Relaxed structures: Fm-3m NbN(100) on Pm-3m NdHg(100)

8 cells of NbN(100) on 5 of NdHg(100), with [010] along [012]; the film is strained by −3.5% and −3.5% in the plane and +1.5% along its normal. The learned potential PET-MAD placed the film on the substrate, for up to three pairs of terminations. DFT then relaxed up to 6 Å on each side of the interface, with the rest of the substrate held and the rest of the film rigid, and the same atoms of each slab alone.

The interface (20 Hg, 48 N, 48 Nb and 20 Nd atoms), relaxed in r2SCAN+rVV10:
136
Lattice="3.8 7.6001 0 -7.6001 3.8 0 0 0 43.2" pbc="T T F"
Hg -1.893 1.891 7.612
Hg -5.693 5.691 7.612
Hg -1.893 5.691 7.612
Hg 1.908 5.691 7.612
Hg -1.893 9.492 7.612
Nd -3.794 3.793 9.453
Nd 0.006 3.793 9.453
Nd -3.794 7.593 9.453
Nd 0.006 7.593 9.453
Nd -3.794 11.393 9.453
Hg -1.891 1.903 11.443
Hg -5.691 5.702 11.443
Hg -1.891 5.703 11.443
Hg 1.909 5.702 11.443
Hg -1.891 9.503 11.443
Nd 0 0 13.47
Nd -3.8 3.8 13.47
Nd 0 3.8 13.47
Nd -3.8 7.6 13.47
Nd 0 7.6 13.47
Hg -1.9 1.9 15.37
Hg -5.7 5.7 15.37
Hg -1.9 5.7 15.37
Hg 1.9 5.7 15.37
Hg -1.9 9.5 15.37
Nd -0.001 3.818 17.118
Nd -3.863 7.612 17.237
Nd 0.04 7.575 17.205
Nd -3.81 3.878 17.338
Nd -3.775 11.329 17.287
Hg -1.827 1.869 18.867
Hg -1.767 5.822 19.044
Hg -1.919 9.326 19.096
Hg -5.944 5.853 19.186
Hg 1.679 5.4 19.416
Nd -0.616 3.662 21.036
Nd -3.655 7.344 20.985
Nd 0.332 7.948 21.024
Nd -3.847 11.09 21.026
Nd -4.239 3.843 21.087
N -0.568 1.83 22.878
N -2.567 7.511 23.204
N -1.508 4.622 23.361
N -5.311 6.61 23.359
N 0.317 8.431 23.423
N -3.467 10.418 23.409
N -4.395 3.704 23.541
Nb -2.386 2.698 23.739
N 1.256 5.651 23.662
Nb -1.628 9.355 23.697
Nb -6.373 4.81 23.779
Nb -3.408 5.633 23.788
Nb -0.694 6.517 23.802
Nb 2.272 7.616 23.814
Nb -4.476 8.51 23.832
Nb 0.376 3.642 23.921
Nb -4.351 3.747 25.745
Nb -2.501 7.527 25.716
Nb 0.354 8.493 25.732
Nb -1.59 4.672 25.799
Nb -5.304 6.586 25.812
Nb -3.473 10.375 25.764
Nb -0.615 1.805 25.93
Nb 1.347 5.645 25.852
N -1.534 9.462 25.888
N -2.508 2.774 25.989
N -6.269 4.659 25.967
N -3.453 5.637 26.03
N -0.571 6.585 25.976
N -4.373 8.473 26.043
N 0.348 3.738 26.07
N 2.234 7.529 26.066
N -2.473 7.541 27.87
N -1.546 4.69 28.021
N -5.351 6.579 28.048
N 0.348 8.489 27.969
N -3.441 10.382 27.988
N -4.388 3.733 28.062
N -0.586 1.83 28.216
N 1.312 5.625 28.224
Nb -2.522 2.787 28.476
Nb 0.347 3.743 28.464
Nb -6.262 4.647 28.474
Nb -3.424 5.672 28.468
Nb -0.637 6.617 28.467
Nb 2.238 7.534 28.461
Nb -4.321 8.458 28.465
Nb -1.559 9.407 28.469
Nb -0.574 1.824 30.58
N -2.474 2.773 30.581
Nb -4.374 3.724 30.58
N 0.376 3.723 30.581
N -6.274 4.673 30.581
Nb -1.524 4.674 30.58
N -3.424 5.623 30.581
Nb 1.326 5.624 30.58
Nb -5.324 6.574 30.58
N -0.574 6.573 30.581
Nb -2.474 7.524 30.58
N 2.276 7.523 30.581
N -4.374 8.473 30.581
Nb 0.376 8.474 30.58
N -1.524 9.423 30.581
Nb -3.424 10.374 30.58
N -0.575 1.819 32.766
N -4.375 3.719 32.766
N -1.525 4.669 32.766
N 1.325 5.62 32.766
N -5.325 6.569 32.766
N -2.475 7.519 32.766
N 0.375 8.47 32.766
N -3.425 10.37 32.766
Nb -2.474 2.771 33.009
Nb 0.376 3.721 33.009
Nb -6.274 4.67 33.009
Nb -3.424 5.62 33.009
Nb -0.574 6.571 33.009
Nb 2.276 7.521 33.009
Nb -4.374 8.471 33.009
Nb -1.524 9.421 33.009
Nb -0.563 1.814 34.943
Nb -4.363 3.713 34.943
Nb -1.513 4.663 34.943
Nb 1.337 5.614 34.943
Nb -5.313 6.564 34.943
Nb -2.463 7.514 34.943
Nb 0.387 8.464 34.943
Nb -3.413 10.364 34.943
N -2.463 2.764 35.257
N 0.387 3.714 35.257
N -6.263 4.664 35.257
N -3.413 5.614 35.257
N -0.563 6.565 35.257
N 2.287 7.515 35.257
N -4.363 8.464 35.257
N -1.513 9.415 35.257

The strained slab of Fm-3m NbN(100) alone (48 N and 48 Nb atoms), relaxed in r2SCAN+rVV10:
96
Lattice="3.8 7.6001 0 -7.6001 3.8 0 0 0 25.6" pbc="T T F"
N -0.357 1.938 6.925
N -4.157 3.838 6.925
N -1.307 4.789 6.925
N 1.543 5.738 6.925
N -5.107 6.689 6.925
N -2.257 7.638 6.925
N 0.593 8.589 6.925
N -3.207 10.489 6.925
Nb -2.254 2.887 7.334
Nb 0.591 3.839 7.334
Nb -6.054 4.787 7.334
Nb -3.209 5.739 7.334
Nb -0.354 6.688 7.334
Nb 2.49 7.639 7.334
Nb -4.154 8.588 7.334
Nb -1.31 9.539 7.334
Nb -0.36 1.942 9.264
Nb -4.16 3.842 9.264
Nb -1.305 4.785 9.264
Nb 1.541 5.741 9.264
Nb -5.105 6.685 9.264
Nb -2.259 7.641 9.264
Nb 0.595 8.585 9.264
Nb -3.205 10.485 9.264
N -2.261 2.888 9.484
N 0.596 3.839 9.484
N -6.061 4.788 9.484
N -3.204 5.739 9.484
N -0.361 6.688 9.484
N 2.496 7.639 9.484
N -4.161 8.588 9.484
N -1.304 9.539 9.484
N -0.357 1.939 11.532
N -4.157 3.839 11.532
N -1.308 4.787 11.532
N 1.543 5.739 11.532
N -5.108 6.687 11.532
N -2.257 7.639 11.532
N 0.593 8.587 11.532
N -3.208 10.487 11.532
Nb -2.259 2.888 11.807
Nb 0.595 3.838 11.807
Nb -6.059 4.788 11.807
Nb -3.205 5.738 11.807
Nb -0.359 6.688 11.807
Nb 2.495 7.638 11.807
Nb -4.159 8.588 11.807
Nb -1.305 9.538 11.807
Nb -0.357 1.939 13.913
N -2.257 2.888 13.914
Nb -4.157 3.839 13.913
N 0.593 3.838 13.914
N -6.057 4.788 13.914
Nb -1.307 4.789 13.913
N -3.207 5.738 13.914
Nb 1.543 5.739 13.913
Nb -5.107 6.689 13.913
N -0.357 6.688 13.914
Nb -2.257 7.639 13.913
N 2.493 7.639 13.914
N -4.157 8.588 13.914
Nb 0.593 8.589 13.913
N -1.307 9.539 13.914
Nb -3.207 10.489 13.913
N -0.358 1.935 16.1
N -4.158 3.835 16.1
N -1.308 4.785 16.1
N 1.542 5.735 16.1
N -5.108 6.685 16.1
N -2.258 7.635 16.1
N 0.592 8.585 16.1
N -3.208 10.485 16.1
Nb -2.257 2.886 16.342
Nb 0.593 3.836 16.342
Nb -6.057 4.786 16.342
Nb -3.207 5.736 16.342
Nb -0.357 6.686 16.342
Nb 2.493 7.636 16.342
Nb -4.157 8.586 16.342
Nb -1.307 9.536 16.342
Nb -0.346 1.929 18.276
Nb -4.146 3.829 18.276
Nb -1.296 4.779 18.276
Nb 1.554 5.729 18.276
Nb -5.096 6.679 18.276
Nb -2.246 7.629 18.276
Nb 0.604 8.579 18.276
Nb -3.196 10.479 18.276
N -2.246 2.88 18.59
N 0.604 3.83 18.59
N -6.046 4.78 18.59
N -3.196 5.73 18.59
N -0.346 6.68 18.59
N 2.504 7.63 18.59
N -4.146 8.58 18.59
N -1.296 9.53 18.59

The interface (20 Hg, 48 N, 48 Nb and 20 Nd atoms), relaxed in r2SCAN+rVV10:
136
Lattice="3.8 7.6001 0 -7.6001 3.8 0 0 0 40.96" pbc="T T F"
Nd -3.794 3.793 6.543
Nd 0.006 3.793 6.543
Nd -3.794 7.593 6.543
Nd 0.006 7.593 6.543
Nd -3.794 11.393 6.543
Hg -1.893 1.896 8.357
Hg -5.694 5.696 8.357
Hg -1.893 5.696 8.357
Hg 1.907 5.696 8.357
Hg -1.893 9.496 8.357
Nd -3.8 3.798 10.479
Nd 0 3.798 10.479
Nd -3.8 7.598 10.479
Nd 0 7.598 10.479
Nd -3.8 11.398 10.479
Hg -1.9 1.9 12.45
Hg -5.7 5.7 12.45
Hg -1.9 5.7 12.45
Hg 1.9 5.7 12.45
Hg -1.9 9.5 12.45
Nd 0 0 14.35
Nd -3.8 3.8 14.35
Nd 0 3.8 14.35
Nd -3.8 7.6 14.35
Nd 0 7.6 14.35
Hg -1.974 1.889 16.177
Hg -5.676 5.742 16.169
Hg -1.911 5.708 16.201
Hg 1.963 5.65 16.239
Hg -1.886 9.527 16.221
Nd -0.094 3.565 18.013
Nd 0.205 7.518 18.044
Nd -3.999 3.917 18.098
Nd -3.689 7.766 18.127
Nd 3.752 7.54 19.41
Hg -1.797 5.657 19.707
Hg -2.222 2.152 19.932
Hg 1.567 5.336 19.933
Hg -5.549 6.029 19.92
Hg -1.535 9.262 19.92
N 3.735 7.542 21.759
N -1.97 5.639 22.193
N -4.841 4.679 22.409
N -2.992 8.49 22.39
N 0.844 6.649 22.536
Nb 0.813 1.728 22.642
N -1.032 2.802 22.585
Nb -2.925 3.822 22.628
Nb 2.823 5.758 22.625
Nb -3.832 6.553 22.579
Nb -1.129 7.515 22.617
Nb 1.942 8.425 22.635
Nb -2.086 10.437 22.624
Nb -0.116 4.751 22.694
N 1.81 3.745 22.764
N -0.07 9.44 22.773
Nb -2.004 5.657 24.568
Nb -4.836 4.639 24.674
Nb 0.862 6.527 24.749
Nb 3.719 7.544 24.717
Nb -2.895 8.529 24.657
Nb -0.962 2.843 24.782
Nb 1.742 3.783 24.79
N -3.923 6.611 24.774
Nb -0.161 9.484 24.793
N 0.895 1.829 24.905
N -2.904 3.734 24.857
N 2.783 5.639 24.887
N -1.009 7.534 24.851
N 1.794 8.514 24.873
N -2.03 10.416 24.938
N -0.147 4.731 24.965
N -2.036 5.679 26.717
N -4.834 4.7 26.923
N -2.946 8.486 26.883
N 0.855 6.602 27.022
N 3.688 7.561 27.03
N -1.042 2.799 27.064
N 1.776 3.768 27.136
N -0.101 9.462 27.117
Nb 0.889 1.829 27.363
Nb -2.927 3.837 27.358
Nb -0.215 4.768 27.36
Nb 2.791 5.641 27.367
Nb -3.862 6.589 27.361
Nb -1.099 7.502 27.358
Nb 1.79 8.498 27.369
Nb -2.021 10.395 27.374
N 0.853 1.862 29.466
Nb -1.047 2.813 29.465
N -2.947 3.762 29.466
Nb 1.803 3.763 29.465
Nb -4.847 4.713 29.465
N -0.097 4.712 29.466
Nb -1.997 5.663 29.465
N 2.753 5.662 29.466
N -3.897 6.613 29.466
Nb 0.853 6.613 29.465
N -1.047 7.563 29.466
Nb 3.703 7.563 29.465
Nb -2.947 8.513 29.465
N 1.803 8.513 29.466
Nb -0.097 9.463 29.465
N -1.997 10.412 29.466
N -1.047 2.809 31.652
N 1.803 3.759 31.652
N -4.847 4.709 31.652
N -1.997 5.659 31.652
N 0.853 6.609 31.652
N 3.703 7.559 31.652
N -2.947 8.509 31.652
N -0.097 9.459 31.652
Nb 0.853 1.86 31.894
Nb -2.947 3.76 31.894
Nb -0.097 4.71 31.894
Nb 2.753 5.66 31.894
Nb -3.897 6.61 31.894
Nb -1.047 7.56 31.894
Nb 1.803 8.51 31.894
Nb -1.997 10.41 31.894
Nb -1.036 2.803 33.828
Nb 1.814 3.753 33.828
Nb -4.836 4.703 33.828
Nb -1.986 5.653 33.828
Nb 0.864 6.603 33.828
Nb 3.714 7.553 33.828
Nb -2.936 8.503 33.828
Nb -0.086 9.453 33.828
N 0.865 1.854 34.142
N -2.935 3.754 34.142
N -0.085 4.704 34.142
N 2.765 5.654 34.142
N -3.885 6.604 34.142
N -1.035 7.554 34.142
N 1.815 8.504 34.142
N -1.985 10.404 34.142
